Relaxed point defects in Nb2C (Pnma)

Each is one defect in a periodic cell, named by the atoms that it adds and removes. Nearby atoms may have rearranged, and its site needn't be the most stable one. Unless it was free, the lattice is the bulk crystal's, which may come from another functional.

Cu in place of one Nb atom (C24CuNb47), relaxed in r2SCAN:
72
Lattice="0 0 -9.952 0 9.2793 4.976 10.9731 0 0" pbc="T T T"
Nb 0.492 0.773 -8.74
Nb 5.999 0.773 -8.708
Nb 8.737 2.329 -8.632
C 4.053 0.773 -7.495
C 4.109 3.857 -7.494
C 6.837 2.313 -7.412
Cu 2.249 0.773 -6.297
Nb 2.227 3.846 -6.275
Nb 4.963 2.294 -6.24
Nb 10.532 2.31 -6.193
Nb 7.724 3.859 -6.155
Nb 4.979 5.405 -6.244
Nb 10.475 5.408 -6.21
Nb 7.732 0.773 -6.146
Nb 7.714 6.958 -6.15
C 1.4 2.332 -5.001
C 1.368 5.414 -5.027
C 1.35 8.507 -5.027
C 9.642 0.773 -4.935
C 9.622 3.855 -4.94
C 9.604 6.958 -4.937
Nb 0.554 0.773 -3.772
Nb 3.248 2.318 -3.821
Nb 3.251 5.416 -3.803
Nb 0.494 6.966 -3.758
Nb 3.222 8.508 -3.772
Nb 5.989 0.773 -3.71
Nb 8.76 2.314 -3.669
Nb 0.496 3.896 -3.735
Nb 5.997 3.864 -3.717
Nb 8.728 5.414 -3.673
Nb 5.975 6.966 -3.71
Nb 8.737 8.497 -3.656
C 4.13 0.773 -2.527
C 4.121 3.871 -2.534
C 4.109 6.969 -2.518
C 6.857 2.32 -2.445
C 6.847 5.417 -2.443
C 6.837 8.513 -2.436
Nb 2.242 0.773 -1.309
Nb 4.98 2.324 -1.268
Nb 2.228 3.85 -1.318
Nb 4.979 5.421 -1.268
Nb 2.227 6.98 -1.299
Nb 4.963 8.532 -1.264
Nb 7.715 0.773 -1.167
Nb 10.466 2.321 -1.232
Nb 7.714 3.868 -1.174
Nb 10.475 5.418 -1.234
Nb 7.724 6.967 -1.179
Nb 10.532 8.516 -1.217
C 1.35 2.319 -0.051
C 1.368 5.412 -0.051
C 9.604 3.868 0.039
C 9.622 6.971 0.036
C 1.4 8.493 -0.025
C 9.612 0.773 0.056
Nb 3.222 2.318 1.204
Nb 0.494 3.86 1.218
Nb 3.251 5.41 1.173
Nb 0.496 6.929 1.241
Nb 3.248 8.508 1.155
Nb 5.975 3.86 1.266
Nb 8.728 5.412 1.303
Nb 5.997 6.962 1.259
Nb 8.76 8.512 1.307
C 4.121 6.955 2.442
C 6.847 5.408 2.533
C 6.857 8.506 2.531
Nb 2.228 6.976 3.658
Nb 4.98 8.502 3.708
Nb 10.466 8.505 3.744

Cu in place of one C atom (C23CuNb48), relaxed in r2SCAN:
72
Lattice="0 0 -9.952 0 9.2793 4.976 10.9731 0 0" pbc="T T T"
Nb 0.538 0.773 -8.722
Nb 6.128 0.773 -8.746
Nb 8.765 2.328 -8.614
Cu 3.886 0.773 -7.663
C 4.143 3.944 -7.482
C 6.852 2.329 -7.413
Nb 2.238 3.852 -6.313
Nb 2.075 0.773 -6.158
Nb 10.45 2.321 -6.192
Nb 5.031 2.433 -6.163
Nb 10.471 5.413 -6.198
Nb 4.983 5.475 -6.224
Nb 7.694 0.773 -6.147
Nb 7.739 3.884 -6.149
Nb 7.724 6.976 -6.131
C 1.335 2.349 -4.978
C 1.367 5.392 -5.038
C 1.352 8.509 -5.039
C 9.585 0.773 -4.918
C 9.605 3.871 -4.925
C 9.614 6.958 -4.921
Nb 3.256 8.21 -3.962
Nb 3.247 2.307 -3.803
Nb 3.259 5.343 -3.822
Nb 0.472 0.773 -3.71
Nb 5.989 0.773 -3.718
Nb 8.735 2.323 -3.658
Nb 0.489 3.873 -3.749
Nb 6.004 3.86 -3.714
Nb 8.745 5.413 -3.654
Nb 0.508 6.942 -3.747
Nb 6.002 6.951 -3.688
Nb 8.765 8.498 -3.638
C 4.125 0.773 -2.545
C 4.134 3.828 -2.537
C 4.143 6.882 -2.506
C 6.865 2.313 -2.443
C 6.863 5.388 -2.425
C 6.852 8.497 -2.437
Nb 2.239 0.773 -1.321
Nb 5 2.307 -1.289
Nb 2.213 3.872 -1.342
Nb 2.238 6.973 -1.337
Nb 7.746 0.773 -1.176
Nb 10.472 2.328 -1.218
Nb 7.724 3.85 -1.156
Nb 4.983 5.351 -1.248
Nb 10.471 5.413 -1.222
Nb 7.739 6.942 -1.173
Nb 5.031 8.393 -1.187
Nb 10.45 8.505 -1.216
C 1.352 2.317 -0.063
C 1.367 5.434 -0.062
C 1.335 8.477 -0.002
C 9.637 0.773 0.074
C 9.614 3.867 0.055
C 9.605 6.955 0.051
Nb 3.256 2.616 1.014
Nb 0.508 3.884 1.229
Nb 3.259 5.483 1.154
Nb 0.489 6.953 1.227
Nb 3.247 8.518 1.173
Nb 6.002 3.874 1.288
Nb 8.745 5.412 1.322
Nb 6.004 6.966 1.262
Nb 8.735 8.503 1.318
C 4.134 6.998 2.439
C 6.865 8.512 2.533
C 6.863 5.438 2.551
Nb 2.213 6.954 3.634
Nb 5 8.519 3.687
Nb 10.472 8.498 3.758

W in place of one Nb atom (C24Nb47W), relaxed in r2SCAN:
72
Lattice="0 0 -9.952 0 9.2793 4.976 10.9731 0 0" pbc="T T T"
Nb 0.524 0.775 -8.703
Nb 5.975 0.775 -8.672
Nb 8.746 2.321 -8.627
C 4.081 0.775 -7.477
C 4.127 3.871 -7.513
C 6.848 2.319 -7.41
W 2.236 0.775 -6.276
Nb 2.236 3.852 -6.307
Nb 4.976 2.322 -6.23
Nb 10.475 2.315 -6.205
Nb 4.987 5.414 -6.241
Nb 10.475 5.411 -6.206
Nb 7.718 0.775 -6.141
Nb 7.723 3.866 -6.144
Nb 7.723 6.96 -6.143
C 1.383 2.291 -5.05
C 1.372 5.404 -5.034
C 1.366 8.506 -5.016
C 9.615 0.775 -4.927
C 9.616 3.862 -4.932
C 9.611 6.96 -4.929
Nb 0.513 0.775 -3.752
Nb 3.263 2.31 -3.811
Nb 0.515 3.85 -3.765
Nb 3.258 5.41 -3.811
Nb 0.504 6.947 -3.761
Nb 3.243 8.505 -3.788
Nb 6 0.775 -3.703
Nb 8.748 2.32 -3.655
Nb 5.995 3.866 -3.71
Nb 8.746 5.41 -3.659
Nb 5.992 6.964 -3.709
Nb 8.746 8.509 -3.651
C 4.128 0.775 -2.529
C 4.125 3.866 -2.536
C 4.127 6.959 -2.537
C 6.857 2.321 -2.433
C 6.856 5.416 -2.441
C 6.848 8.511 -2.434
Nb 2.235 0.775 -1.314
Nb 4.984 2.324 -1.26
Nb 2.237 3.869 -1.321
Nb 4.987 5.415 -1.265
Nb 2.236 6.977 -1.331
Nb 4.976 8.508 -1.254
Nb 7.718 0.775 -1.156
Nb 10.473 2.319 -1.218
Nb 7.724 3.87 -1.167
Nb 10.475 5.418 -1.23
Nb 7.723 6.963 -1.168
Nb 10.476 8.514 -1.229
C 1.372 5.426 -0.058
C 1.383 8.539 -0.074
C 1.366 2.324 -0.04
C 9.611 3.87 0.047
C 9.616 6.968 0.044
C 9.617 0.775 0.057
Nb 3.242 2.325 1.188
Nb 0.504 3.883 1.215
Nb 3.258 5.42 1.165
Nb 0.515 6.98 1.211
Nb 3.263 8.519 1.165
Nb 5.992 3.865 1.267
Nb 8.746 5.42 1.317
Nb 5.995 6.963 1.266
Nb 8.748 8.51 1.321
C 4.125 6.964 2.44
C 6.856 5.414 2.535
C 6.857 8.508 2.543
Nb 2.237 6.96 3.655
Nb 4.984 8.506 3.716
Nb 10.473 8.511 3.758

W in place of one C atom (C23Nb48W), relaxed in r2SCAN:
72
Lattice="0 0 -9.952 0 9.2793 4.976 10.9731 0 0" pbc="T T T"
Nb 6.38 0.775 -8.764
Nb 0.592 0.775 -8.731
Nb 8.809 2.339 -8.584
W 3.94 0.776 -8.525
C 6.898 2.357 -7.382
C 4.173 4.018 -7.401
Nb 2.214 0.775 -6.284
Nb 4.974 2.331 -6.283
Nb 2.237 3.883 -6.271
Nb 10.482 2.314 -6.181
Nb 10.452 5.402 -6.19
Nb 4.974 5.508 -6.163
Nb 7.725 0.775 -6.104
Nb 7.722 3.892 -6.115
Nb 7.715 6.994 -6.104
C 1.371 2.321 -5.012
C 1.35 5.394 -5.026
C 1.309 8.472 -5.038
C 9.625 0.775 -4.899
C 9.604 3.858 -4.918
C 9.598 6.949 -4.923
Nb 3.135 7.919 -3.935
Nb 3.262 2.293 -3.805
Nb 0.485 3.849 -3.752
Nb 3.24 5.275 -3.785
Nb 0.522 0.775 -3.724
Nb 6.005 0.775 -3.709
Nb 5.995 3.838 -3.695
Nb 0.462 6.906 -3.726
Nb 8.744 2.317 -3.645
Nb 8.733 5.394 -3.637
Nb 6 6.926 -3.635
Nb 8.809 8.491 -3.608
C 4.137 0.775 -2.536
C 4.138 3.798 -2.497
C 6.857 2.309 -2.425
C 6.854 5.376 -2.393
C 4.173 6.811 -2.425
C 6.898 8.473 -2.405
Nb 2.166 3.876 -1.376
Nb 2.237 6.947 -1.295
Nb 4.974 8.499 -1.307
Nb 2.281 0.775 -1.235
Nb 7.807 0.775 -1.206
Nb 4.991 2.289 -1.244
Nb 10.468 2.336 -1.209
Nb 4.974 5.322 -1.187
Nb 10.452 5.427 -1.214
Nb 10.482 8.516 -1.205
Nb 7.715 3.835 -1.128
Nb 7.723 6.938 -1.138
C 1.309 2.358 -0.062
C 1.35 5.435 -0.05
C 1.371 8.509 -0.036
C 9.656 0.775 0.091
C 9.598 3.881 0.053
C 9.604 6.972 0.058
Nb 3.135 2.911 1.04
Nb 3.24 5.555 1.191
Nb 0.485 6.981 1.224
Nb 3.262 8.537 1.171
Nb 0.462 3.924 1.25
Nb 6 3.904 1.341
Nb 8.734 5.436 1.339
Nb 5.995 6.991 1.281
Nb 8.744 8.513 1.331
C 4.138 7.032 2.479
C 6.854 5.454 2.583
C 6.857 8.521 2.551
Nb 2.166 6.954 3.6
Nb 4.991 8.54 3.732
Nb 10.468 8.493 3.767

Ge in place of one Nb atom (C24GeNb47), relaxed in r2SCAN:
72
Lattice="0 0 -9.952 0 9.2793 4.976 10.9731 0 0" pbc="T T T"
Nb 5.989 0.773 -8.692
Nb 8.775 2.301 -8.644
Ge 0.311 0.773 -8.219
C 4.12 0.773 -7.528
C 4.119 3.853 -7.528
C 6.86 2.316 -7.425
Nb 2.227 0.773 -6.302
Nb 4.973 2.314 -6.25
Nb 2.24 3.862 -6.295
Nb 4.992 5.404 -6.253
Nb 7.725 0.773 -6.155
Nb 10.454 2.347 -6.156
Nb 7.719 3.864 -6.154
Nb 10.47 5.417 -6.202
Nb 7.728 6.959 -6.15
C 1.411 8.456 -5.1
C 1.36 2.32 -5.017
C 1.359 5.414 -5.019
C 9.611 0.773 -4.909
C 9.603 3.879 -4.909
C 9.624 6.976 -4.935
Nb 3.252 2.318 -3.809
Nb 3.263 5.419 -3.817
Nb 0.53 7.025 -3.79
Nb 3.222 8.522 -3.822
Nb 0.506 0.773 -3.747
Nb 5.987 0.773 -3.72
Nb 0.512 3.881 -3.743
Nb 5.993 3.87 -3.719
Nb 8.747 5.425 -3.665
Nb 5.995 6.97 -3.724
Nb 8.775 8.525 -3.668
Nb 8.739 2.319 -3.645
C 4.132 3.873 -2.553
C 4.119 6.973 -2.552
C 4.116 0.773 -2.537
C 6.858 5.418 -2.451
C 6.842 2.324 -2.445
C 6.86 8.51 -2.449
Nb 2.204 0.773 -1.309
Nb 4.976 2.324 -1.271
Nb 2.245 3.924 -1.348
Nb 4.992 5.421 -1.277
Nb 2.24 6.964 -1.319
Nb 4.973 8.511 -1.274
Nb 7.684 0.773 -1.172
Nb 10.496 2.289 -1.22
Nb 7.728 3.867 -1.174
Nb 10.47 5.408 -1.226
Nb 7.719 6.962 -1.178
Nb 10.454 8.479 -1.18
C 1.411 2.369 -0.124
C 9.571 0.773 -0.002
C 9.624 3.85 0.041
C 1.359 5.412 -0.043
C 1.36 8.506 -0.041
C 9.603 6.947 0.067
Nb 3.222 2.304 1.154
Nb 0.53 3.801 1.186
Nb 3.263 5.406 1.159
Nb 0.512 6.945 1.233
Nb 3.252 8.508 1.167
Nb 5.995 3.855 1.252
Nb 8.747 5.401 1.311
Nb 5.993 6.956 1.257
Nb 8.739 8.506 1.331
C 4.132 6.953 2.423
C 6.858 5.407 2.525
C 6.842 8.502 2.531
Nb 2.245 6.901 3.628
Nb 4.976 8.502 3.705
Nb 10.496 8.537 3.756

Ge in place of one C atom (C23GeNb48), relaxed in r2SCAN:
72
Lattice="0 0 -9.952 0 9.2793 4.976 10.9731 0 0" pbc="T T T"
Nb 6.158 0.775 -8.76
Nb 0.531 0.775 -8.725
Nb 8.775 2.333 -8.616
Ge 4.024 0.775 -7.573
C 4.14 3.946 -7.493
C 6.872 2.337 -7.411
Nb 2.228 3.867 -6.307
Nb 2.068 0.775 -6.178
Nb 10.447 2.329 -6.191
Nb 5.051 2.473 -6.154
Nb 10.467 5.414 -6.199
Nb 4.983 5.479 -6.224
Nb 7.715 0.775 -6.137
Nb 7.743 3.888 -6.141
Nb 7.725 6.975 -6.13
C 1.335 2.353 -4.981
C 1.368 5.4 -5.039
C 1.344 8.506 -5.046
C 9.594 0.775 -4.921
C 9.608 3.873 -4.919
C 9.615 6.957 -4.924
Nb 3.245 8.25 -3.957
Nb 3.241 2.311 -3.798
Nb 3.261 5.347 -3.82
Nb 0.505 6.943 -3.752
Nb 0.471 0.775 -3.716
Nb 5.996 0.775 -3.717
Nb 8.737 2.324 -3.655
Nb 0.49 3.874 -3.748
Nb 6.006 3.865 -3.705
Nb 6.012 6.941 -3.693
Nb 8.748 5.413 -3.65
Nb 8.775 8.496 -3.64
C 4.126 0.775 -2.545
C 4.131 3.834 -2.538
C 4.14 6.883 -2.517
C 6.865 2.317 -2.441
C 6.867 5.396 -2.423
C 6.872 8.493 -2.435
Nb 2.233 0.775 -1.329
Nb 4.999 2.31 -1.286
Nb 2.215 3.872 -1.342
Nb 2.228 6.963 -1.331
Nb 7.746 0.775 -1.184
Nb 10.47 2.329 -1.221
Nb 7.725 3.855 -1.154
Nb 4.983 5.351 -1.248
Nb 10.467 5.416 -1.223
Nb 7.743 6.942 -1.166
Nb 5.051 8.357 -1.178
Nb 10.447 8.501 -1.215
C 1.344 2.323 -0.07
C 1.368 5.43 -0.063
C 1.335 8.477 -0.005
C 9.634 0.775 0.07
C 9.615 3.873 0.052
C 9.608 6.957 0.057
Nb 3.245 2.58 1.019
Nb 0.505 3.886 1.224
Nb 3.261 5.483 1.156
Nb 0.49 6.955 1.228
Nb 3.241 8.519 1.178
Nb 6.012 3.889 1.283
Nb 8.748 5.416 1.326
Nb 6.006 6.965 1.271
Nb 8.737 8.505 1.321
C 4.131 6.996 2.438
C 6.865 8.513 2.535
C 6.866 5.434 2.553
Nb 2.215 6.957 3.634
Nb 4.999 8.52 3.69
Nb 10.47 8.5 3.755

Zr in place of one Nb atom (C24Nb47Zr), relaxed in r2SCAN:
72
Lattice="0 0 -9.952 0 9.2793 4.976 10.9731 0 0" pbc="T T T"
Zr 0.504 0.773 -8.657
Nb 5.992 0.773 -8.689
Nb 8.734 2.329 -8.646
C 4.119 0.773 -7.514
C 4.122 3.866 -7.513
C 6.853 2.32 -7.418
Nb 2.226 3.851 -6.3
Nb 2.269 0.773 -6.237
Nb 7.727 0.773 -6.153
Nb 4.987 2.32 -6.243
Nb 10.464 2.331 -6.175
Nb 4.983 5.41 -6.242
Nb 10.465 5.413 -6.203
Nb 7.715 3.867 -6.147
Nb 7.716 6.956 -6.15
C 1.361 2.32 -5.006
C 1.368 5.401 -5.03
C 1.383 8.473 -5.048
C 9.608 0.773 -4.917
C 9.604 3.868 -4.923
C 9.606 6.955 -4.933
Nb 3.255 2.322 -3.799
Nb 3.259 5.411 -3.81
Nb 0.507 6.946 -3.764
Nb 3.266 8.501 -3.815
Nb 0.5 0.773 -3.74
Nb 5.987 0.773 -3.718
Nb 8.736 2.32 -3.655
Nb 0.505 3.868 -3.746
Nb 5.989 3.868 -3.714
Nb 8.739 5.411 -3.66
Nb 5.991 6.96 -3.715
Nb 8.734 8.496 -3.67
C 4.121 0.773 -2.537
C 4.126 3.869 -2.538
C 4.122 6.959 -2.537
C 6.846 2.322 -2.443
C 6.851 5.414 -2.442
C 6.853 8.506 -2.442
Nb 2.229 0.773 -1.316
Nb 4.982 2.321 -1.265
Nb 2.235 3.891 -1.327
Nb 4.983 5.416 -1.266
Nb 2.226 6.975 -1.324
Nb 4.987 8.506 -1.267
Nb 7.705 0.773 -1.178
Nb 10.471 2.318 -1.223
Nb 7.716 3.869 -1.174
Nb 10.465 5.413 -1.227
Nb 7.715 6.959 -1.171
Nb 10.464 8.495 -1.199
C 1.383 2.353 -0.072
C 1.368 5.425 -0.054
C 9.574 0.773 0.028
C 9.606 3.871 0.043
C 1.361 8.506 -0.03
C 9.604 6.958 0.053
Nb 3.266 2.325 1.161
Nb 0.507 3.88 1.212
Nb 3.259 5.415 1.166
Nb 0.505 6.958 1.23
Nb 3.255 8.504 1.177
Nb 5.991 3.866 1.261
Nb 8.739 5.415 1.316
Nb 5.989 6.958 1.262
Nb 8.736 8.506 1.321
C 4.126 6.957 2.438
C 6.851 5.412 2.534
C 6.846 8.503 2.533
Nb 2.235 6.935 3.649
Nb 4.982 8.505 3.711
Nb 10.471 8.508 3.753

Zr in place of one C atom (C23Nb48Zr), relaxed in r2SCAN:
72
Lattice="0 0 -9.952 0 9.2793 4.976 10.9731 0 0" pbc="T T T"
Nb 0.455 0.775 -8.806
Nb 6.028 0.775 -8.714
Nb 8.752 2.335 -8.658
C 4.112 3.974 -7.577
C 6.907 2.349 -7.472
Nb 1.791 0.775 -6.429
Zr 4.15 0.775 -6.323
Nb 2.255 3.848 -6.307
Nb 4.996 5.519 -6.264
Nb 7.663 0.775 -6.177
Nb 10.403 2.337 -6.205
Nb 7.792 3.929 -6.196
Nb 10.493 5.422 -6.212
Nb 7.746 6.989 -6.153
Nb 5.241 2.815 -6.09
C 9.546 0.775 -4.951
C 1.292 2.348 -5.012
C 1.377 5.41 -5.04
C 1.382 8.507 -5.043
C 9.615 3.886 -4.919
C 9.636 6.964 -4.946
Nb 3.199 2.289 -3.827
Nb 0.492 3.886 -3.764
Nb 3.279 5.349 -3.847
Nb 6.011 6.947 -3.756
Nb 0.524 6.976 -3.762
Nb 3.276 8.469 -3.804
Nb 0.439 0.775 -3.737
Nb 5.958 0.775 -3.712
Nb 8.708 2.329 -3.679
Nb 6.022 3.889 -3.685
Nb 8.76 5.423 -3.678
Nb 8.752 8.495 -3.682
C 4.114 3.81 -2.572
C 4.111 6.855 -2.601
C 4.111 0.775 -2.535
C 6.888 5.386 -2.459
C 6.907 8.481 -2.496
C 6.841 2.313 -2.442
Nb 2.229 0.775 -1.327
Nb 4.978 2.304 -1.276
Nb 10.475 2.326 -1.254
Nb 2.243 3.864 -1.324
Nb 4.997 5.311 -1.289
Nb 2.255 6.982 -1.331
Nb 7.704 0.775 -1.175
Nb 7.746 3.84 -1.178
Nb 10.493 5.408 -1.235
Nb 7.792 6.901 -1.22
Nb 10.403 8.492 -1.229
Nb 5.241 8.013 -1.114
C 1.382 2.323 -0.067
C 1.377 5.42 -0.064
C 9.59 0.775 0.007
C 9.636 3.866 0.03
C 1.292 8.481 -0.036
C 9.615 6.944 0.057
Nb 3.279 5.481 1.129
Nb 3.199 8.541 1.149
Nb 3.277 2.36 1.172
Nb 0.524 3.854 1.215
Nb 6.011 3.883 1.22
Nb 0.492 6.944 1.212
Nb 8.76 5.406 1.297
Nb 6.022 6.941 1.291
Nb 8.708 8.501 1.297
C 4.114 7.019 2.404
C 6.888 5.444 2.517
C 6.841 8.517 2.534
Nb 2.242 6.966 3.652
Nb 4.978 8.525 3.7
Nb 10.475 8.504 3.722

Ta in place of one Nb atom (C24Nb47Ta), relaxed in r2SCAN:
72
Lattice="0 0 -9.952 0 9.2793 4.976 10.9731 0 0" pbc="T T T"
Ta 0.5 0.773 -8.728
Nb 5.992 0.773 -8.688
Nb 8.743 2.32 -8.633
C 4.126 0.773 -7.511
C 4.121 3.866 -7.512
C 6.852 2.32 -7.415
Nb 2.229 0.773 -6.301
Nb 2.232 3.869 -6.294
Nb 4.982 2.32 -6.24
Nb 10.47 2.318 -6.205
Nb 4.982 5.413 -6.24
Nb 10.469 5.413 -6.199
Nb 7.719 0.773 -6.146
Nb 7.718 3.867 -6.145
Nb 7.718 6.96 -6.145
C 1.366 2.32 -5.027
C 1.364 5.415 -5.024
C 1.359 8.513 -5.018
C 9.61 0.773 -4.93
C 9.609 3.866 -4.928
C 9.608 6.959 -4.928
Nb 0.505 0.773 -3.754
Nb 3.256 2.32 -3.807
Nb 0.505 3.867 -3.753
Nb 3.254 5.414 -3.805
Nb 0.503 6.962 -3.752
Nb 3.253 8.51 -3.805
Nb 5.992 0.773 -3.711
Nb 8.742 2.32 -3.659
Nb 5.991 3.866 -3.711
Nb 8.742 5.412 -3.657
Nb 5.991 6.959 -3.711
Nb 8.743 8.506 -3.657
C 4.122 0.773 -2.536
C 4.121 3.866 -2.536
C 4.121 6.96 -2.536
C 6.852 2.319 -2.439
C 6.851 5.413 -2.439
C 6.852 8.506 -2.439
Nb 2.232 0.773 -1.321
Nb 4.982 2.319 -1.264
Nb 2.231 3.861 -1.316
Nb 4.982 5.412 -1.264
Nb 2.232 6.957 -1.318
Nb 4.982 8.506 -1.264
Nb 7.721 0.773 -1.168
Nb 10.467 2.321 -1.227
Nb 7.718 3.866 -1.169
Nb 10.469 5.413 -1.223
Nb 7.718 6.959 -1.169
Nb 10.47 8.507 -1.229
C 1.366 8.506 -0.051
C 1.359 2.313 -0.042
C 9.608 3.867 0.048
C 1.364 5.411 -0.048
C 9.609 6.96 0.048
C 9.617 0.773 0.052
Nb 3.253 2.316 1.171
Nb 0.503 3.864 1.224
Nb 3.254 5.412 1.171
Nb 0.505 6.959 1.223
Nb 3.256 8.506 1.169
Nb 5.991 3.866 1.265
Nb 8.742 5.414 1.319
Nb 5.991 6.96 1.265
Nb 8.742 8.506 1.317
C 4.121 6.96 2.44
C 6.851 5.413 2.537
C 6.852 8.507 2.537
Nb 2.231 6.965 3.66
Nb 4.982 8.506 3.712
Nb 10.467 8.505 3.748

Ta in place of one C atom (C23Nb48Ta), relaxed in r2SCAN:
72
Lattice="0 0 -9.952 0 9.2793 4.976 10.9731 0 0" pbc="T T T"
Nb 6.398 0.773 -8.774
Nb 0.601 0.773 -8.724
Nb 8.806 2.336 -8.585
Ta 3.942 0.773 -8.54
C 6.898 2.356 -7.375
C 4.168 4.019 -7.398
Nb 2.197 0.773 -6.262
Nb 4.975 2.335 -6.271
Nb 2.233 3.876 -6.276
Nb 10.477 2.312 -6.182
Nb 10.447 5.4 -6.194
Nb 4.969 5.508 -6.165
Nb 7.718 0.773 -6.103
Nb 7.72 3.893 -6.118
Nb 7.71 6.992 -6.105
C 1.365 2.32 -5.006
C 1.343 5.388 -5.031
C 1.306 8.471 -5.043
C 9.619 0.773 -4.901
C 9.6 3.856 -4.919
C 9.594 6.947 -4.924
Nb 3.133 7.898 -3.953
Nb 3.257 2.294 -3.801
Nb 0.48 3.847 -3.753
Nb 3.234 5.273 -3.789
Nb 0.513 0.773 -3.721
Nb 6.002 0.773 -3.708
Nb 5.991 3.837 -3.696
Nb 0.458 6.901 -3.729
Nb 8.74 2.316 -3.647
Nb 8.727 5.392 -3.64
Nb 5.991 6.933 -3.635
Nb 8.806 8.49 -3.609
C 4.133 0.773 -2.538
C 4.136 3.796 -2.499
C 6.857 2.307 -2.428
C 6.849 5.375 -2.395
C 4.168 6.807 -2.422
C 6.898 8.47 -2.399
Nb 2.163 3.877 -1.376
Nb 2.233 6.949 -1.3
Nb 4.975 8.491 -1.295
Nb 2.274 0.773 -1.246
Nb 7.807 0.773 -1.208
Nb 4.993 2.289 -1.249
Nb 10.464 2.334 -1.208
Nb 4.969 5.318 -1.189
Nb 10.447 5.426 -1.218
Nb 10.477 8.514 -1.206
Nb 7.71 3.834 -1.129
Nb 7.72 6.933 -1.142
C 1.306 2.355 -0.067
C 1.343 5.438 -0.055
C 1.365 8.506 -0.03
C 9.66 0.773 0.088
C 9.594 3.879 0.052
C 9.6 6.969 0.057
Nb 3.133 2.928 1.023
Nb 0.458 3.925 1.247
Nb 3.234 5.552 1.187
Nb 0.48 6.979 1.223
Nb 3.257 8.532 1.174
Nb 5.991 3.893 1.341
Nb 8.727 5.433 1.336
Nb 5.991 6.989 1.28
Nb 8.74 8.51 1.329
C 4.136 7.03 2.477
C 6.857 8.519 2.548
C 6.849 5.451 2.581
Nb 2.163 6.949 3.6
Nb 4.993 8.536 3.727
Nb 10.464 8.492 3.768

Ti in place of one Nb atom (C24Nb47Ti), relaxed in r2SCAN:
72
Lattice="0 0 -9.952 0 9.2793 4.976 10.9731 0 0" pbc="T T T"
Ti 0.496 0.773 -8.759
Nb 5.992 0.773 -8.688
Nb 8.752 2.315 -8.637
C 4.117 0.773 -7.516
C 4.12 3.865 -7.513
C 6.853 2.32 -7.416
Nb 2.225 0.773 -6.297
Nb 2.233 3.869 -6.29
Nb 4.979 2.317 -6.242
Nb 10.471 2.318 -6.207
Nb 4.982 5.413 -6.24
Nb 10.471 5.418 -6.199
Nb 7.721 0.773 -6.149
Nb 7.718 3.866 -6.147
Nb 7.72 6.959 -6.147
C 1.366 2.32 -5.025
C 1.362 5.417 -5.018
C 1.359 8.514 -5.012
C 9.61 0.773 -4.93
C 9.611 3.865 -4.931
C 9.609 6.962 -4.928
Nb 0.504 0.773 -3.754
Nb 3.254 2.319 -3.804
Nb 0.505 3.867 -3.753
Nb 3.254 5.413 -3.804
Nb 0.505 6.977 -3.752
Nb 3.245 8.51 -3.806
Nb 5.991 0.773 -3.712
Nb 8.743 2.319 -3.66
Nb 5.991 3.866 -3.711
Nb 8.742 5.411 -3.66
Nb 5.99 6.961 -3.712
Nb 8.752 8.511 -3.661
C 4.12 0.773 -2.535
C 4.121 3.867 -2.535
C 4.12 6.961 -2.537
C 6.852 2.319 -2.439
C 6.852 5.414 -2.441
C 6.853 8.506 -2.44
Nb 2.225 0.773 -1.31
Nb 4.98 2.319 -1.263
Nb 2.232 3.866 -1.314
Nb 4.982 5.413 -1.264
Nb 2.233 6.957 -1.314
Nb 4.979 8.509 -1.266
Nb 7.718 0.773 -1.17
Nb 10.475 2.311 -1.219
Nb 7.72 3.866 -1.171
Nb 10.471 5.408 -1.223
Nb 7.718 6.959 -1.171
Nb 10.471 8.508 -1.231
C 1.359 2.312 -0.036
C 9.609 3.864 0.048
C 1.362 5.408 -0.042
C 9.611 6.961 0.045
C 1.366 8.505 -0.049
C 9.618 0.773 0.055
Nb 3.245 2.315 1.17
Nb 0.505 3.849 1.224
Nb 3.254 5.413 1.172
Nb 0.505 6.959 1.223
Nb 3.254 8.507 1.172
Nb 5.99 3.864 1.264
Nb 8.742 5.415 1.315
Nb 5.991 6.96 1.265
Nb 8.743 8.507 1.316
C 4.121 6.959 2.441
C 6.852 5.412 2.535
C 6.852 8.507 2.537
Nb 2.232 6.959 3.662
Nb 4.98 8.507 3.713
Nb 10.475 8.515 3.757
